Relaxed surfaces of InBiO4 (P2/c)

Miller indices refer to the conventional cell with roughly a = 5.0 Å, b = 6.0 Å, c = 5.3 Å, beta = 90.5°. A slab's termination, or an adsorbate's site, needn't be the most stable one. Unless it was free, the lattice is the bulk crystal's, which may come from another functional.

A (010) slab (4 Bi, 4 In and 16 O atoms), relaxed in r2SCAN:
24
Lattice="4.947 0 0 -0.1563 5.3923 0 0 0 24.9955" pbc="T T F"
O 3.625 2.943 7.197
O 1.088 5.146 7.197
In 2.434 1.348 7.85
Bi -0.117 4.044 8.454
O 3.798 0.32 9.018
O 1.071 2.376 9.018
O 3.731 3.048 10.126
O 0.981 5.04 10.126
Bi -0.039 1.348 10.622
In 2.356 4.044 11.454
O 3.613 0.432 11.908
O 1.256 2.264 11.908
O 3.535 3.128 13.087
O 1.178 4.96 13.087
In 2.434 1.348 13.541
Bi -0.117 4.044 14.373
O 3.81 0.352 14.869
O 1.059 2.344 14.869
O 3.72 3.016 15.978
O 0.993 5.073 15.978
Bi -0.039 1.348 16.542
In 2.356 4.044 17.146
O 3.703 0.247 17.798
O 1.166 2.449 17.798

A (010) slab with H added as an adsorbate (8 Bi, 1 H, 8 In and 32 O atoms), relaxed in r2SCAN with the first 30 atoms held:
49
Lattice="4.7907 5.3923 0 -5.1033 5.3923 0 0 0 24.9955" pbc="T T F"
O -1.322 2.943 5.947
O -3.859 5.146 5.947
O 1.088 5.146 5.947
O -1.478 8.335 5.947
In -2.669 6.74 6.6
In 2.278 6.74 6.6
Bi -0.117 4.044 7.204
Bi -0.273 9.437 7.204
O 1.071 2.376 7.768
O -1.306 5.712 7.768
O 3.641 5.712 7.768
O 0.915 7.769 7.768
O -1.216 3.048 8.876
O -3.966 5.04 8.876
O 0.981 5.04 8.876
O -1.372 8.441 8.876
Bi -0.039 1.348 9.372
Bi -0.195 6.74 9.372
In -2.591 4.044 10.204
In 2.356 4.044 10.204
O 1.256 2.264 10.658
O -1.491 5.824 10.658
O 3.456 5.824 10.658
O 1.1 7.656 10.658
O -1.412 3.128 11.837
O -3.769 4.96 11.837
O 1.178 4.96 11.837
O -1.569 8.521 11.837
In -2.669 6.74 12.291
In 2.278 6.74 12.291
Bi -0.132 4.071 13.12
Bi -0.257 9.409 13.102
O 1.043 2.336 13.628
O -1.286 5.781 13.639
O 3.589 5.707 13.693
O 0.93 7.718 13.669
O -3.958 5.047 14.707
O -1.379 8.439 14.724
O -1.162 3.083 14.85
O 0.905 5.027 14.885
Bi -0.024 1.348 15.242
Bi -0.233 6.757 15.33
In -2.646 4.025 15.938
In 2.51 4.241 15.865
O -1.68 5.816 16.541
O 1.481 2.45 16.571
O 0.965 7.842 16.618
O 3.669 5.732 16.672
H -2.935 7.144 16.738

A (010) slab (8 Bi, 8 In and 32 O atoms), relaxed in HSE06+D4 with the first 30 atoms held:
48
Lattice="4.7907 5.3923 0 -5.1033 5.3923 0 0 0 24.9955" pbc="T T F"
O -1.322 2.943 5.947
O -3.859 5.146 5.947
O 1.088 5.146 5.947
O -1.478 8.335 5.947
In -2.669 6.74 6.6
In 2.278 6.74 6.6
Bi -0.117 4.044 7.204
Bi -0.273 9.437 7.204
O 1.071 2.376 7.768
O -1.306 5.712 7.768
O 3.641 5.712 7.768
O 0.915 7.769 7.768
O -1.216 3.048 8.876
O -3.966 5.04 8.876
O 0.981 5.04 8.876
O -1.372 8.441 8.876
Bi -0.039 1.348 9.372
Bi -0.195 6.74 9.372
In -2.591 4.044 10.204
In 2.356 4.044 10.204
O 1.256 2.264 10.658
O -1.491 5.824 10.658
O 3.456 5.824 10.658
O 1.1 7.656 10.658
O -1.412 3.128 11.837
O -3.769 4.96 11.837
O 1.178 4.96 11.837
O -1.569 8.521 11.837
In -2.669 6.74 12.291
In 2.278 6.74 12.291
Bi -0.117 4.044 13.085
Bi -0.273 9.437 13.085
O 1.039 2.347 13.569
O -1.274 5.741 13.569
O 3.673 5.741 13.569
O 0.883 7.74 13.569
O -1.213 3.016 14.672
O -3.968 5.072 14.672
O 0.979 5.072 14.672
O -1.369 8.408 14.672
Bi -0.039 1.348 15.216
Bi -0.195 6.74 15.216
In -2.591 4.044 15.803
In 2.356 4.044 15.803
O 1.164 2.446 16.438
O -1.399 5.643 16.438
O 3.548 5.643 16.438
O 1.008 7.838 16.438

A (010) slab with H added as an adsorbate (8 Bi, 1 H, 8 In and 32 O atoms), relaxed in HSE06+D4 with the first 30 atoms held:
49
Lattice="4.7907 5.3923 0 -5.1033 5.3923 0 0 0 24.9955" pbc="T T F"
O -1.322 2.943 5.947
O -3.859 5.146 5.947
O 1.088 5.146 5.947
O -1.478 8.335 5.947
In -2.669 6.74 6.6
In 2.278 6.74 6.6
Bi -0.117 4.044 7.204
Bi -0.273 9.437 7.204
O 1.071 2.376 7.768
O -1.306 5.712 7.768
O 3.641 5.712 7.768
O 0.915 7.769 7.768
O -1.216 3.048 8.876
O -3.966 5.04 8.876
O 0.981 5.04 8.876
O -1.372 8.441 8.876
Bi -0.039 1.348 9.372
Bi -0.195 6.74 9.372
In -2.591 4.044 10.204
In 2.356 4.044 10.204
O 1.256 2.264 10.658
O -1.491 5.824 10.658
O 3.456 5.824 10.658
O 1.1 7.656 10.658
O -1.412 3.128 11.837
O -3.769 4.96 11.837
O 1.178 4.96 11.837
O -1.569 8.521 11.837
In -2.669 6.74 12.291
In 2.278 6.74 12.291
Bi -0.123 4.062 13.083
Bi -0.262 9.414 13.065
O 1.038 2.347 13.593
O 3.618 5.71 13.63
O -1.263 5.773 13.583
O 0.905 7.719 13.607
O -3.976 5.034 14.64
O -1.364 8.439 14.675
O -1.148 3.092 14.761
O 0.915 5.037 14.808
Bi -0.036 1.335 15.189
Bi -0.226 6.753 15.229
In -2.638 4.022 15.817
In 2.489 4.212 15.814
O -1.65 5.814 16.415
O 1.485 2.449 16.502
O 0.981 7.821 16.48
O 3.644 5.7 16.578
H -2.928 7.155 16.67

A (010) slab with H added as an adsorbate (8 Bi, 1 H, 8 In and 32 O atoms, net moment 1 μB), relaxed in HSE06+D4 with the first 30 atoms held:
49
Lattice="4.7907 5.3923 0 -5.1033 5.3923 0 0 0 24.9955" pbc="T T F"
O -1.322 2.943 5.947
O -3.859 5.146 5.947
O 1.088 5.146 5.947
O -1.478 8.335 5.947
In -2.669 6.74 6.6
In 2.278 6.74 6.6
Bi -0.117 4.044 7.204
Bi -0.273 9.437 7.204
O 1.071 2.376 7.768
O -1.306 5.712 7.768
O 3.641 5.712 7.768
O 0.915 7.769 7.768
O -1.216 3.048 8.876
O -3.966 5.04 8.876
O 0.981 5.04 8.876
O -1.372 8.441 8.876
Bi -0.039 1.348 9.372
Bi -0.195 6.74 9.372
In -2.591 4.044 10.204
In 2.356 4.044 10.204
O 1.256 2.264 10.658
O -1.491 5.824 10.658
O 3.456 5.824 10.658
O 1.1 7.656 10.658
O -1.412 3.128 11.837
O -3.769 4.96 11.837
O 1.178 4.96 11.837
O -1.569 8.521 11.837
In -2.669 6.74 12.291
In 2.278 6.74 12.291
Bi -0.114 4.046 13.089
Bi -0.274 9.43 13.072
O 1.055 2.368 13.588
O 3.604 5.694 13.633
O -1.249 5.766 13.559
O 0.891 7.721 13.58
O -3.976 5.024 14.614
O -1.177 3.102 14.706
O -1.364 8.429 14.663
O 0.918 5.038 14.799
Bi -0.219 6.753 15.208
Bi -0.041 1.339 15.251
In -2.634 4.035 15.782
In 2.487 4.198 15.811
O -1.622 5.806 16.401
O 0.993 7.818 16.454
O 1.554 2.508 16.624
O 3.598 5.657 16.67
H -2.87 7.206 16.762
